Relaxed structures: F-43m AlP(110) on I41/a CaMoO4(001)

4 cells of AlP(110) on 3 of CaMoO4(001), with [1-10] along [110]; the film is strained by +1.1% and −4.7% in the plane and +0.5% along its normal. The learned potential PET-MAD placed the film on the substrate, for up to three pairs of terminations. DFT then relaxed up to 6 Å on each side of the interface, with the rest of the substrate held and the rest of the film rigid, and the same atoms of each slab alone.

The interface (40 Al, 21 Ca, 21 Mo, 84 O and 40 P atoms), relaxed in r2SCAN+rVV10:
206
Lattice="5.2092 5.2092 0 -10.4184 5.2092 0 0 0 51.2" pbc="T T F"
O -0.882 1.164 6.519
O -4.334 4.057 6.517
O 0.876 4.057 6.517
O -6.092 6.373 6.519
O -0.882 6.373 6.519
O -4.334 9.266 6.517
Mo -0.004 0.004 7.492
Ca -2.607 2.605 7.545
Ca 2.602 2.605 7.545
Mo -5.213 5.213 7.492
Mo -0.004 5.213 7.492
Ca -2.608 7.814 7.545
O -6.495 4.317 8.395
O -1.286 4.317 8.395
O 3.923 4.317 8.395
O -9.135 6.103 8.396
O -3.926 6.103 8.396
O 1.283 6.103 8.396
O -1.254 1.758 9.331
O -3.954 3.451 9.334
O 1.255 3.451 9.334
O -6.463 6.967 9.331
O -1.254 6.967 9.331
O -3.954 8.66 9.334
Mo -5.209 2.604 10.273
Mo 0 2.604 10.273
Ca -7.816 5.21 10.269
Ca -2.607 5.21 10.269
Ca 2.603 5.21 10.269
Mo -5.209 7.814 10.273
O 0.802 1.357 11.245
O -6.012 3.852 11.245
O -0.803 3.852 11.245
O -4.407 6.566 11.245
O 0.802 6.566 11.245
O -6.012 9.061 11.245
O -1.805 1.343 12.154
O -3.404 3.867 12.154
O 1.805 3.867 12.154
O -7.015 6.552 12.154
O -1.805 6.552 12.154
O -3.404 9.076 12.154
Ca 0 0 13.122
Mo -2.605 2.605 13.122
Mo 2.605 2.605 13.122
Ca -5.209 5.209 13.122
Ca 0 5.209 13.122
Mo -2.605 7.814 13.122
O 1.343 1.805 14.09
O -6.552 3.404 14.09
O -1.343 3.404 14.09
O -3.867 7.015 14.09
O 1.343 7.015 14.09
O -6.552 8.613 14.09
O -1.343 0.799 14.981
O -3.867 4.41 14.981
O 1.343 4.41 14.981
O -6.552 6.008 14.981
O -1.343 6.008 14.981
O -3.866 9.619 14.981
Ca -5.209 2.605 15.949
Ca 0 2.605 15.949
Mo -7.814 5.209 15.949
Mo -2.605 5.209 15.949
Mo 2.605 5.209 15.949
Ca -5.209 7.814 15.949
O -7.015 3.947 16.916
O -1.805 3.947 16.916
O 3.404 3.947 16.916
O -8.613 6.471 16.916
O -3.404 6.471 16.916
O 1.805 6.471 16.916
O -0.799 1.262 17.807
O -4.41 3.947 17.807
O 0.799 3.947 17.807
O -6.008 6.471 17.807
O -0.799 6.471 17.807
O -4.41 9.156 17.807
Mo 0 0 18.775
Ca -2.605 2.605 18.775
Ca 2.605 2.605 18.775
Mo -5.209 5.209 18.775
Mo 0 5.209 18.775
Ca -2.605 7.814 18.775
O -6.471 4.41 19.743
O -1.262 4.41 19.743
O 3.947 4.41 19.743
O -9.157 6.008 19.743
O -3.947 6.008 19.743
O 1.262 6.008 19.743
O -4.001 3.411 20.522
O -1.248 7.054 20.641
O -1.26 1.79 20.66
O 1.305 3.367 20.699
O -6.514 7.021 20.694
O -3.958 8.623 20.681
Mo -5.187 2.649 21.598
Mo 0.023 2.555 21.627
Ca -7.847 5.201 21.599
Ca -2.595 5.197 21.567
Ca 2.6 5.225 21.643
Mo -5.242 7.836 21.627
O 0.758 6.47 22.444
O -0.751 3.844 22.547
O -6.137 3.899 22.496
O 0.801 1.273 22.601
O -4.466 6.568 22.59
O -6.04 9.079 22.615
O -3.586 3.747 23.096
O -1.807 6.655 23.441
O -1.81 1.338 23.602
O 1.761 3.72 23.709
O -3.51 8.988 23.661
O -7.024 6.635 23.775
Ca -5.193 5.047 24.238
Ca -0.046 5.293 24.339
Mo -2.736 2.696 24.39
Ca 5.125 5.223 24.456
Mo -2.643 7.735 24.548
Mo 2.552 2.58 24.788
O -4.227 2.127 25.112
O -1.883 4.084 25.063
O -6.445 3.304 25.391
O -3.576 6.349 25.351
O 1.167 1.731 25.628
O 3.549 3.84 25.699
P -1.916 1.809 26.876
P -6.294 6.12 26.919
P 0.587 4.607 27.006
P -3.75 8.836 26.973
Al -4.025 6.543 27.12
Al 0.293 2.345 27.171
Al -6.661 3.845 27.152
Al 2.871 4.779 27.177
Al -3.025 2.921 28.704
P -5.384 2.703 28.792
P -2.807 5.285 28.753
Al -0.47 5.585 28.83
Al -6.967 6.842 29.044
P 1.159 1.38 29.099
P 3.752 3.921 29.131
Al -4.401 9.522 29.093
P -2.188 2.08 30.811
Al -6.267 3.574 30.843
Al -3.67 6.16 30.826
Al 0.128 2.372 30.936
P 0.415 4.684 30.858
Al 2.728 4.973 30.937
P -5.979 5.878 30.924
P -3.371 8.479 30.912
P 1.132 1.369 32.828
Al -3.072 2.966 32.829
P 3.736 3.973 32.828
P -2.775 5.276 32.828
Al -0.467 5.571 32.829
Al -6.979 6.873 32.829
P -0.171 7.88 32.828
Al -4.374 9.478 32.829
P -2.124 2.02 34.77
Al 0.184 2.315 34.77
Al -6.328 3.617 34.77
P 0.481 4.624 34.77
Al 2.788 4.92 34.77
P -6.031 5.927 34.77
Al -3.723 6.222 34.77
P -3.426 8.531 34.77
P 1.132 1.369 36.712
Al -3.072 2.966 36.712
P 3.736 3.973 36.712
P -2.775 5.276 36.712
Al -0.467 5.571 36.712
Al -6.979 6.873 36.712
P -0.171 7.88 36.712
Al -4.374 9.478 36.712
P -2.124 2.02 38.654
Al 0.184 2.315 38.654
Al -6.328 3.617 38.654
P 0.481 4.624 38.654
Al 2.788 4.92 38.654
P -6.031 5.927 38.654
Al -3.723 6.222 38.654
P -3.426 8.531 38.654
P 1.115 1.386 40.615
Al -3.081 2.977 40.567
P 3.72 3.99 40.615
P -2.792 5.293 40.615
Al -0.476 5.582 40.567
Al -6.988 6.884 40.567
P -0.187 7.897 40.615
Al -4.383 9.489 40.567
P -2.122 2.018 42.509
P 0.483 4.623 42.509
P -6.029 5.925 42.509
P -3.424 8.53 42.509
Al 0.19 2.312 42.621
Al -6.321 3.614 42.621
Al 2.795 4.916 42.621
Al -3.717 6.218 42.621
Al -3.365 3.262 44.021
Al -0.761 5.867 44.021
Al -7.272 7.169 44.021
Al -4.668 9.774 44.021
P 1.022 1.479 44.67
P -5.489 2.782 44.67
P 3.627 4.084 44.67
P -2.885 5.386 44.67

The strained slab of F-43m AlP(110) alone (40 Al and 40 P atoms), relaxed in r2SCAN+rVV10:
80
Lattice="5.2092 5.2092 0 -10.4184 5.2092 0 0 0 32" pbc="T T F"
P -2.246 2.139 7.051
P 0.359 4.743 7.051
P -6.153 6.046 7.051
P -3.548 8.65 7.051
Al -0.112 2.609 7.697
Al -6.623 3.912 7.697
Al 2.493 5.214 7.697
Al -4.019 6.516 7.697
Al -3.071 2.963 9.101
Al -0.466 5.568 9.101
Al -6.978 6.87 9.101
Al -4.373 9.475 9.101
P 1.125 1.372 9.218
P 3.73 3.977 9.219
P -2.782 5.279 9.218
P -0.177 7.883 9.218
P -2.155 2.048 11.115
P 0.449 4.653 11.115
P -6.062 5.955 11.115
P -3.458 8.559 11.115
Al 0.165 2.332 11.163
Al -6.346 3.634 11.163
Al 2.77 4.937 11.163
Al -3.742 6.239 11.163
P 1.121 1.376 13.086
Al -3.082 2.974 13.086
P 3.726 3.981 13.086
P -2.785 5.283 13.086
Al -0.478 5.578 13.086
Al -6.989 6.881 13.086
P -0.181 7.888 13.086
Al -4.385 9.485 13.086
P -2.134 2.027 15.027
Al 0.173 2.323 15.028
Al -6.338 3.625 15.028
P 0.47 4.632 15.027
Al 2.778 4.927 15.028
P -6.041 5.934 15.027
Al -3.733 6.23 15.028
P -3.437 8.539 15.027
P 1.121 1.376 16.969
Al -3.082 2.974 16.97
P 3.726 3.981 16.969
P -2.785 5.283 16.969
Al -0.478 5.578 16.97
Al -6.989 6.881 16.97
P -0.181 7.888 16.969
Al -4.385 9.485 16.97
P -2.134 2.027 18.911
Al 0.173 2.323 18.911
Al -6.338 3.625 18.911
P 0.47 4.632 18.911
Al 2.778 4.927 18.911
P -6.041 5.934 18.911
Al -3.733 6.23 18.911
P -3.437 8.539 18.911
Al -3.091 2.985 20.825
Al -0.486 5.59 20.825
Al -6.998 6.892 20.825
Al -4.393 9.497 20.825
P 1.105 1.394 20.872
P 3.709 3.998 20.872
P -2.802 5.301 20.872
P -0.198 7.905 20.872
P -2.132 2.026 22.766
P 0.472 4.631 22.766
P -6.039 5.933 22.766
P -3.434 8.538 22.766
Al 0.18 2.319 22.879
Al -6.331 3.622 22.879
Al 2.785 4.924 22.879
Al -3.727 6.226 22.879
Al -3.375 3.27 24.278
Al -0.771 5.875 24.278
Al -7.282 7.177 24.278
Al -4.678 9.781 24.278
P 1.012 1.487 24.927
P -5.5 2.789 24.927
P 3.617 4.092 24.927
P -2.895 5.394 24.927
